Relaxed surfaces of LaNi4Ga (P-6m2)

Miller indices refer to the conventional cell with roughly a = 5.1 Å, c = 3.8 Å. A slab's termination, or an adsorbate's site, needn't be the most stable one. Unless it was free, the lattice is the bulk crystal's, which may come from another functional.

A (10-10) slab (4 Ga, 4 La and 16 Ni atoms), relaxed in r2SCAN with the first 12 atoms held:
24
Lattice="3.842 0 0 0 5.1509 0 0 0 31.9962" pbc="T T F"
Ni 1.921 0 12.31
La 0 2.575 12.281
Ni 0 0 13.768
Ni 1.921 1.262 14.497
Ni 1.921 3.889 14.497
Ga 0 2.575 15.255
La 0 0 16.742
Ni 1.921 2.575 16.771
Ni 0 2.575 18.228
Ni 1.921 1.313 18.957
Ni 1.921 3.838 18.957
Ga 0 0 19.715
La 0 0 7.807
Ni 1.921 2.575 7.978
Ni 0 2.575 9.313
Ni 1.921 1.28 10
Ni 1.921 3.871 10
Ga 0 0 10.781
Ni 1.921 0 21.229
La 0 2.575 21.215
Ni 0 0 22.806
Ni 1.921 1.312 23.313
Ni 1.921 3.839 23.313
Ga 0 2.575 24.153

A (11-21) slab (10 Ga, 10 La and 40 Ni atoms), relaxed in r2SCAN:
60
Lattice="8.9215 0 0 0 9.2507 0 0 0 26.3363" pbc="T T F"
Ni 0.077 0.431 8.318
Ga 3.293 3.282 8.63
Ga 7.617 7.794 8.597
La 0.122 3.201 8.734
La 4.486 7.751 8.793
Ni 6.734 0.932 9.043
Ni 2.23 1.092 8.989
Ni 6.688 5.641 9.014
Ni 1.624 7.976 9.05
Ni 5.881 3.417 9.085
Ni 2.265 5.519 9.089
Ni 4.492 1.612 9.901
Ni 0.052 6.275 9.919
Ni 6.65 2.284 11.008
Ni 2.201 2.367 11.048
Ga 7.461 4.576 10.96
Ni 6.632 6.966 11.045
Ga 2.977 9.215 10.964
Ni 5.786 9.225 11.027
La 8.84 9.237 11.023
Ni 1.354 4.623 11.069
La 4.402 4.605 11.094
Ni 2.207 6.903 11.059
Ni 8.907 2.999 12.081
Ni 4.434 7.608 12.084
Ni 1.44 1.421 13.146
Ga 7.353 1.442 13.14
La 4.365 1.421 13.165
Ni 2.163 3.718 13.179
Ni 6.624 3.775 13.157
Ga 2.892 6.051 13.196
Ni 5.901 6.073 13.191
La 8.826 6.072 13.172
Ni 2.166 8.386 13.186
Ni 6.627 8.358 13.15
Ni 4.446 4.494 14.255
Ni 8.894 9.136 14.252
La 8.863 2.889 15.242
Ni 2.171 0.527 15.291
Ni 6.668 0.59 15.277
Ni 5.815 2.871 15.267
Ni 6.662 5.127 15.288
Ni 2.19 5.21 15.329
Ni 1.325 7.519 15.31
La 4.379 7.507 15.314
Ga 3 2.917 15.376
Ga 7.437 7.529 15.372
Ni 4.512 1.219 16.417
Ni 0.031 5.881 16.435
Ni 6.725 1.975 17.248
Ni 2.227 1.853 17.322
Ni 1.42 4.076 17.251
Ni 6.691 6.402 17.348
Ni 2.273 6.561 17.294
Ni 6.085 8.768 17.287
La 0.025 8.993 17.544
La 4.583 4.292 17.602
Ga 7.754 4.211 17.707
Ga 3.156 8.95 17.739
Ni 4.538 7.062 18.018

A (20-21) slab (12 Ga, 12 La and 48 Ni atoms), relaxed in r2SCAN with the first 26 atoms held:
72
Lattice="9.2507 0 0 -2.868 9.8944 0 0 0 27.2135" pbc="T T F"
La 6.383 1.85 11.678
La 4.949 6.797 11.678
Ga 1.757 0.509 12.321
Ga 0.323 5.457 12.321
Ni 3.353 2.339 12.63
Ni 2.65 4.764 12.63
Ni 1.919 7.286 12.63
Ni 1.216 9.711 12.63
Ni 7.247 4.782 12.668
Ni 5.813 9.729 12.668
Ni 4.949 4.116 12.964
Ni 3.515 9.063 12.964
La 0.323 2.775 13.607
La -1.111 7.722 13.607
Ga 4.949 1.434 14.25
Ga 3.515 6.382 14.25
Ni 7.275 0.742 14.559
Ni 2.622 0.76 14.597
Ni 6.544 3.264 14.559
Ni 1.188 5.707 14.597
Ni 5.841 5.689 14.559
Ni 5.11 8.211 14.559
Ni 0.323 0.094 14.893
Ni -1.111 5.041 14.893
La 3.515 3.7 15.536
La 2.081 8.647 15.536
La 6.342 9.881 7.937
Ga 1.777 8.591 8.314
Ga 3.179 3.585 8.374
Ni 6.153 0.464 8.942
Ni 0.923 2.76 8.91
Ni -0.589 8.073 8.914
Ni 5.374 2.779 8.978
Ni 4.545 5.473 8.996
Ni 3.963 7.82 8.955
Ni 7.742 2.24 9.172
Ni 6.281 7.207 9.184
La 1.511 5.828 9.579
La 3.227 0.919 9.768
Ga 6.645 4.622 9.79
Ga 4.913 9.461 10.447
Ni 0.153 1.379 10.694
Ni -0.537 3.826 10.697
Ni -1.283 6.379 10.695
Ni -2.005 8.816 10.691
Ni 4.035 3.871 10.754
Ni 2.56 8.764 10.76
Ni 1.742 3.2 11.078
Ni 0.284 8.117 11.111
Ga 8.113 2.405 16.191
Ga 6.727 7.249 16.193
Ni 1.262 1.688 16.446
Ni 5.82 1.709 16.444
Ni 4.416 6.608 16.409
Ni -0.896 9.152 16.431
Ni 0.5 4.203 16.469
Ni -0.179 6.614 16.472
Ni 3.558 1.036 16.721
Ni 2.067 5.944 16.952
La 5.213 9.561 17.57
La 6.984 4.682 17.946
Ni 5.175 0.124 18.215
Ni 4.458 2.677 18.209
Ni 3.962 5.128 18.205
Ni 3.247 7.57 18.246
Ni -0.039 2.515 18.3
Ga 2.052 3.711 18.278
Ni -1.465 7.781 18.291
Ga 0.911 7.845 18.299
Ni 5.594 6.936 18.419
Ni 6.874 2.009 18.467
La 2.343 0.667 19.072

A (10-11) slab (10 Ga, 10 La and 40 Ni atoms), relaxed in r2SCAN with the first 24 atoms held:
60
Lattice="6.4259 0 0 2.2971 9.4381 0 0 0 30.1955" pbc="T T F"
Ni 6.659 2.913 12.672
Ni 4.594 7.632 12.672
Ni 2.393 3.858 13.176
Ni 6.755 8.577 13.176
Ga 0.233 0.102 13.642
Ga 4.594 4.821 13.642
Ni 1.381 2.037 14.603
La 4.594 2.01 14.613
Ni 6.795 4.351 14.603
La 2.53 6.729 14.613
Ni 5.743 6.757 14.603
Ni 4.731 9.07 14.603
Ni 2.53 3.918 15.583
Ni 6.891 8.637 15.583
Ni 0.329 0.144 16.087
Ni 4.69 4.863 16.087
Ga 2.53 1.107 16.553
Ga 6.891 5.826 16.553
Ni 4.731 0.636 17.514
Ni 3.678 3.042 17.514
La 6.891 3.015 17.524
Ni 2.667 5.355 17.514
La 4.827 7.734 17.524
Ni 8.04 7.761 17.514
Ga 6.324 2.786 8.011
La 4.353 5.148 8.637
La 2.489 9.202 8.766
Ni 2.073 2.213 8.918
Ni 7.323 4.77 8.919
Ni 3.169 0.04 9.048
Ni 6.46 7.058 8.994
Ni 4.42 2.079 9.529
Ni 2.234 6.543 9.776
Ni 6.547 2.86 10.331
Ni 4.427 7.59 10.259
Ga 2.411 3.879 10.621
Ga 6.701 8.543 10.797
Ni 5.53 1.056 11.619
Ni 4.527 3.359 11.633
La 2.323 1.065 11.682
La 6.662 5.681 11.704
Ni 3.475 5.765 11.679
Ni 2.459 8.075 11.674
Ni 4.821 4.935 18.473
Ni 0.348 0.145 18.622
Ni 2.572 1.117 18.93
Ni 7.028 5.898 18.895
Ga 4.808 2.02 19.485
Ga 2.721 6.89 19.494
Ni 6.122 4.098 20.268
Ni 5.11 6.462 20.284
Ni 0.654 1.67 20.421
Ni 3.993 8.784 20.43
La 2.645 3.971 20.663
La 7.026 8.682 20.961
Ni 3.057 1.287 21.189
Ni 7.369 6.062 21.235
Ni 5.051 2.616 21.732
Ni 3.272 6.649 21.747
Ga 5.272 5.124 22.248

A (21-31) slab (7 Ga, 7 La and 28 Ni atoms), relaxed in r2SCAN with the first 15 atoms held:
42
Lattice="6.4259 0 0 2.5298 8.8981 0 0 0 26.4422" pbc="T T F"
Ni 6.659 3.252 11.422
Ni 4.498 2.207 11.659
Ga 2.297 1.174 11.937
Ni 2.393 3.566 12.447
Ni 3.678 7.979 12.477
La 6.891 7.994 12.452
Ni 2.53 5.916 12.966
Ni 6.795 4.872 13.203
Ga 4.594 3.839 13.481
Ni 3.446 1.746 14.021
La 6.659 1.761 13.996
Ni 4.69 6.23 13.991
Ni 4.827 8.581 14.51
Ni 2.667 7.536 14.747
Ga 6.891 6.503 15.025
La 6.166 0.134 7.92
Ni 5.43 8.771 8.082
Ga 6.412 4.75 8.582
Ni 4.327 6.712 8.606
Ni 2.188 5.766 8.716
La 2.462 2.76 9.239
Ni 5.592 2.642 9.444
Ni 6.65 7.086 9.363
Ni 4.331 0.594 9.842
Ni 4.652 8.474 10.195
Ga 2.505 7.391 10.397
Ni 6.504 0.895 10.869
Ni 7.776 5.288 10.935
La 4.64 5.34 10.968
La 2.566 4.423 15.507
Ni 5.735 4.413 15.468
Ni 6.95 8.885 15.538
Ni 2.354 1.305 16.25
Ni 4.621 2.266 16.196
Ga 6.411 0.521 16.802
Ni 6.887 2.846 16.97
Ni 8.235 7.159 16.951
La 4.847 7.254 17.224
Ni 6.904 5.256 17.345
Ni 4.825 4.143 17.617
Ga 2.812 2.818 18.011
Ni 2.751 5.263 18.054

A (30-31) slab (8 Ga, 8 La and 32 Ni atoms), relaxed in r2SCAN with the first 18 atoms held:
48
Lattice="5.1509 0 0 2.5754 12.3591 0 0 0 26.0129" pbc="T T F"
Ni 1.262 2.602 11.246
Ni 3.889 2.602 11.246
Ga 2.575 0.537 11.259
Ni 5.151 4.656 11.259
La 2.575 8.776 11.259
Ni 5.151 10.557 11.98
La 0 0 12.646
Ga 2.575 4.12 12.646
Ni 3.889 6.185 12.632
Ni 6.413 6.185 12.632
Ni 5.151 8.239 12.646
Ni 2.575 1.781 13.367
La 5.151 3.583 14.033
Ga 2.575 7.703 14.033
Ni 3.889 9.768 14.019
Ni 6.413 9.768 14.019
Ni 5.151 11.822 14.033
Ni 2.575 5.364 14.753
Ni 2.575 11.964 8.063
La 2.575 1.292 8.393
Ga 5.151 5.62 8.354
Ni 3.815 7.586 8.733
Ni 6.486 7.586 8.733
Ni 2.575 9.674 8.707
Ga 5.151 9.539 9.137
Ni 5.151 3.398 9.268
Ni 5.151 1.094 9.842
La 2.575 5.138 9.847
Ni 3.854 11.369 9.943
Ni 6.448 11.369 9.943
Ni 5.151 6.944 10.636
Ni 1.327 0.99 15.404
Ni 3.824 0.99 15.404
La 5.151 7.161 15.408
Ni 2.575 3.028 15.478
Ga 2.575 11.278 15.453
Ni 2.575 8.932 16.045
Ga 5.151 2.622 16.802
Ni 1.306 4.613 16.777
Ni 3.845 4.613 16.777
Ni 2.575 6.594 16.878
La 5.151 10.594 16.982
Ni 5.151 0.331 17.414
Ni 2.575 10.391 17.891
La 2.575 1.891 18.041
Ni 3.857 8.238 17.959
Ni 6.445 8.238 17.959
Ga 5.151 6.158 18.183

A (11-22) slab (7 Ga, 7 La and 28 Ni atoms), relaxed in r2SCAN:
42
Lattice="6.4259 0 0 0 8.9215 0 0 0 26.4491" pbc="T T F"
Ga 3.874 0.632 7.831
Ni 5.923 2.061 8.062
Ni 1.793 1.601 8.732
La 2.068 4.439 8.758
Ni 5.217 4.306 8.99
La 0.313 8.429 9.41
Ni 4.024 2.276 9.466
Ni 4.128 6.487 9.457
Ni 3.19 8.822 10.01
Ni 6.35 5.989 10.212
Ga 6.409 2.563 10.281
Ni 2.188 6.595 10.944
Ni 2.235 2.114 11.028
Ni 4.518 1.251 11.53
Ga 4.524 7.527 11.545
Ni 1.129 4.401 11.615
La 4.428 4.423 11.714
Ni 0.186 6.642 12.512
Ni 0.134 2.091 12.597
Ga 2.297 2.976 13.225
Ni 2.297 5.759 13.225
La 2.297 8.828 13.225
Ni 5.51 8.861 13.225
Ni 4.461 2.091 13.852
Ni 4.408 6.642 13.937
La 0.167 4.423 14.735
Ni 3.465 4.401 14.834
Ni 0.076 1.251 14.919
Ga 0.07 7.527 14.904
Ni 2.359 2.114 15.421
Ni 2.406 6.595 15.505
Ga 4.611 2.563 16.168
Ni 4.67 5.989 16.237
Ni 1.405 8.822 16.439
Ni 0.57 2.276 16.983
Ni 0.467 6.487 16.992
La 4.281 8.429 17.04
Ni 5.803 4.306 17.459
Ni 2.801 1.601 17.717
La 2.526 4.439 17.692
Ni 5.097 2.061 18.387
Ga 0.72 0.632 18.618

A (21-32) slab (9 Ga, 9 La and 36 Ni atoms), relaxed in r2SCAN with the first 18 atoms held:
54
Lattice="6.4259 0 0 1.8317 10.8412 0 0 0 26.6388" pbc="T T F"
Ni 2.98 6.32 11.622
La 6.193 6.295 11.638
Ni 1.832 8.394 12.061
Ni 1.928 4.002 12.268
Ni 6.097 9.44 12.293
Ga 3.896 10.492 12.483
La 4.129 1.75 12.905
Ni 0.916 1.774 12.889
Ni 6.193 3.848 13.328
Ni 8.121 10.297 13.535
Ni 4.033 4.894 13.56
Ga 1.832 5.947 13.75
La 3.896 8.045 14.173
Ni 7.109 8.069 14.156
Ni 5.96 10.144 14.595
Ni 1.968 0.348 14.827
Ni 6.057 5.752 14.802
Ga 6.193 1.401 15.017
Ni 7.384 8.883 8.037
La 3.926 8.965 7.974
Ni 4.354 0.049 8.413
Ga 6.385 2.403 8.479
Ni 2.182 1.319 8.617
Ni 6.39 6.778 8.726
La 2.078 4.712 8.856
Ni 5.479 4.55 9.164
Ni 4.274 2.2 9.639
Ni 4.184 6.52 9.563
Ni 2.024 7.646 9.763
Ga 6.176 8.81 10.007
Ni 3.151 0.046 10.399
La 6.432 0.103 10.405
Ni 2.137 2.25 10.761
Ni 6.346 3.151 11.001
Ni 3.973 8.546 10.964
Ga 4.062 4.172 11.116
La 1.867 3.544 15.44
Ni 4.992 3.526 15.441
Ni 3.959 5.655 15.852
Ni 1.763 6.661 16.004
Ni 3.98 1.179 16.075
Ga 6.019 7.722 16.293
Ni 4.693 9.811 16.573
Ni 1.753 1.207 17.08
La 1.789 9.878 17.11
Ni 5.96 2.192 17.293
Ni 3.717 7.536 17.289
Ga 3.752 2.943 17.8
Ni 2.656 5.31 17.796
La 5.874 5.197 18.076
Ni 1.299 7.338 18.145
Ni 1.441 3.276 18.203
Ga 3.548 0.258 18.408
Ni 5.732 8.697 18.39
